Relaxed crystal structures

Sr23PdNb4O32 (Cm), relaxed in r2SCAN:
{"group": "Cm", "cell": {"a": 22.651, "b": 10.09, "c": 10.158, "beta": 116.28}, "sites": [["Sr", "2a", 0, 0, 0], ["Sr", "2a", 0.0003, 0, 0.5003], ["Sr", "2a", 0.2419, 0, 0.2418], ["Sr", "2a", 0.2428, 0, 0.7368], ["Sr", "2a", 0.4906, 0, 0.9885], ["Sr", "2a", 0.4923, 0, 0.4851], ["Sr", "2a", 0.7398, 0, 0.7308], ["Sr", "4b", 0.1193, 0.2591, 0.6069], ["Sr", "4b", 0.1237, 0.2777, 0.1344], ["Sr", "4b", 0.2411, 0.2731, 0.4795], ["Sr", "4b", 0.242, 0.2588, 0.997], ["Sr", "4b", 0.3655, 0.2633, 0.3616], ["Sr", "4b", 0.3684, 0.2533, 0.8672], ["Sr", "4b", 0.4967, 0.2481, 0.7452], ["Sr", "4b", 0.4976, 0.242, 0.2455], ["Pd", "2a", 0.6107, 0, 0.382], ["Nb", "2a", 0.1217, 0, 0.3668], ["Nb", "2a", 0.3642, 0, 0.1134], ["Nb", "2a", 0.6187, 0, 0.8633], ["Nb", "2a", 0.8752, 0, 0.6252], ["O", "2a", 0.0191, 0, 0.2695], ["O", "2a", 0.1202, 0, 0.1687], ["O", "2a", 0.1208, 0, 0.5711], ["O", "2a", 0.2205, 0, 0.4686], ["O", "2a", 0.2646, 0, 0.0103], ["O", "2a", 0.3652, 0, 0.9101], ["O", "2a", 0.366, 0, 0.3121], ["O", "2a", 0.4605, 0, 0.2032], ["O", "2a", 0.5129, 0, 0.7535], ["O", "2a", 0.6066, 0, 0.0396], ["O", "2a", 0.6132, 0, 0.6643], ["O", "2a", 0.7156, 0, 0.9469], ["O", "2a", 0.7812, 0, 0.544], ["O", "2a", 0.8759, 0, 0.8319], ["O", "2a", 0.8819, 0, 0.4378], ["O", "2a", 0.9777, 0, 0.7326], ["O", "4b", 0.1193, 0.2971, 0.8661], ["O", "4b", 0.12, 0.1952, 0.3671], ["O", "4b", 0.2445, 0.2387, 0.2427], ["O", "4b", 0.2443, 0.252, 0.7409], ["O", "4b", 0.366, 0.2035, 0.1136], ["O", "4b", 0.3729, 0.2974, 0.6219], ["O", "4b", 0.4932, 0.2511, 0.4902], ["O", "4b", 0.4942, 0.2486, 0.9938]]}

Sr23MgZr4O32 (Cm), no spin, relaxed in r2SCAN:
{"group": "Cm", "cell": {"a": 22.66, "b": 10.063, "c": 10.138, "beta": 116.54}, "sites": [["Sr", "2a", 0, 0, 0], ["Sr", "2a", 0, 0, 0.4925], ["Sr", "2a", 0.2504, 0, 0.2471], ["Sr", "2a", 0.2487, 0, 0.7495], ["Sr", "2a", 0.4979, 0, 0.5011], ["Sr", "2a", 0.7506, 0, 0.2527], ["Sr", "2a", 0.7548, 0, 0.7546], ["Sr", "4b", 0.0026, 0.2619, 0.2458], ["Sr", "4b", 0.1259, 0.2525, 0.1238], ["Sr", "4b", 0.1258, 0.2512, 0.6221], ["Sr", "4b", 0.2518, 0.2484, 0.5004], ["Sr", "4b", 0.2519, 0.2496, 0.9994], ["Sr", "4b", 0.3761, 0.2508, 0.3718], ["Sr", "4b", 0.3786, 0.2378, 0.8729], ["Sr", "4b", 0.5015, 0.2491, 0.7491], ["Mg", "2a", 0.5166, 0, 0.9826], ["Zr", "2a", 0.1251, 0, 0.3719], ["Zr", "2a", 0.3766, 0, 0.1231], ["Zr", "2a", 0.627, 0, 0.8736], ["Zr", "2a", 0.8768, 0, 0.6256], ["O", "2a", 0.0197, 0, 0.2628], ["O", "2a", 0.1233, 0, 0.1582], ["O", "2a", 0.1242, 0, 0.5814], ["O", "2a", 0.2306, 0, 0.4781], ["O", "2a", 0.2696, 0, 0.0196], ["O", "2a", 0.3741, 0, 0.3348], ["O", "2a", 0.3716, 0, 0.9103], ["O", "2a", 0.4805, 0, 0.2398], ["O", "2a", 0.5195, 0, 0.781], ["O", "2a", 0.6195, 0, 0.0812], ["O", "2a", 0.6245, 0, 0.6643], ["O", "2a", 0.7307, 0, 0.9836], ["O", "2a", 0.7712, 0, 0.5222], ["O", "2a", 0.8753, 0, 0.4129], ["O", "2a", 0.8784, 0, 0.8382], ["O", "2a", 0.9824, 0, 0.7337], ["O", "4b", 0.0011, 0.2511, 0.4986], ["O", "4b", 0.003, 0.2828, 0.9969], ["O", "4b", 0.1266, 0.2887, 0.8736], ["O", "4b", 0.1265, 0.2123, 0.3734], ["O", "4b", 0.2508, 0.2515, 0.2488], ["O", "4b", 0.2514, 0.2502, 0.7492], ["O", "4b", 0.3768, 0.2879, 0.6233], ["O", "4b", 0.3768, 0.2122, 0.1227]]}

Sr23SnNb4O32 (Cm), no spin, relaxed in r2SCAN:
{"group": "Cm", "cell": {"a": 22.776, "b": 10.19, "c": 10.044, "beta": 115.73}, "sites": [["Sr", "2a", 0, 0, 0], ["Sr", "2a", 0.0011, 0, 0.5029], ["Sr", "2a", 0.2478, 0, 0.7439], ["Sr", "2a", 0.2458, 0, 0.2474], ["Sr", "2a", 0.4907, 0, 0.4876], ["Sr", "2a", 0.4909, 0, 0.985], ["Sr", "2a", 0.7453, 0, 0.2483], ["Sr", "4b", 0.1212, 0.2517, 0.1179], ["Sr", "4b", 0.1252, 0.2643, 0.6248], ["Sr", "4b", 0.2476, 0.2603, 0.9891], ["Sr", "4b", 0.2487, 0.2712, 0.5042], ["Sr", "4b", 0.367, 0.2654, 0.8614], ["Sr", "4b", 0.3699, 0.2493, 0.3727], ["Sr", "4b", 0.4927, 0.2566, 0.7394], ["Sr", "4b", 0.4941, 0.2495, 0.2425], ["Sn", "2a", 0.8722, 0, 0.5627], ["Nb", "2a", 0.1267, 0, 0.8735], ["Nb", "2a", 0.3684, 0, 0.6197], ["Nb", "2a", 0.6143, 0, 0.3607], ["Nb", "2a", 0.873, 0, 0.1244], ["O", "2a", 0.033, 0, 0.7914], ["O", "2a", 0.1254, 0, 0.0806], ["O", "2a", 0.1247, 0, 0.6724], ["O", "2a", 0.226, 0, 0.9773], ["O", "2a", 0.2706, 0, 0.5177], ["O", "2a", 0.3692, 0, 0.4145], ["O", "2a", 0.3701, 0, 0.8261], ["O", "2a", 0.4709, 0, 0.7152], ["O", "2a", 0.5114, 0, 0.253], ["O", "2a", 0.6072, 0, 0.5503], ["O", "2a", 0.614, 0, 0.1523], ["O", "2a", 0.706, 0, 0.4447], ["O", "2a", 0.7772, 0, 0.0408], ["O", "2a", 0.8761, 0, 0.3324], ["O", "2a", 0.8816, 0, 0.9384], ["O", "2a", 0.9753, 0, 0.2298], ["O", "4b", -0.0041, 0.2476, -0.0073], ["O", "4b", 0.1157, 0.2986, 0.3622], ["O", "4b", 0.1257, 0.2024, 0.8732], ["O", "4b", 0.2459, 0.2375, 0.7439], ["O", "4b", 0.2444, 0.25, 0.2419], ["O", "4b", 0.3712, 0.1905, 0.6322], ["O", "4b", 0.3719, 0.2989, 0.1217], ["O", "4b", 0.4978, 0.2481, 0.4956]]}
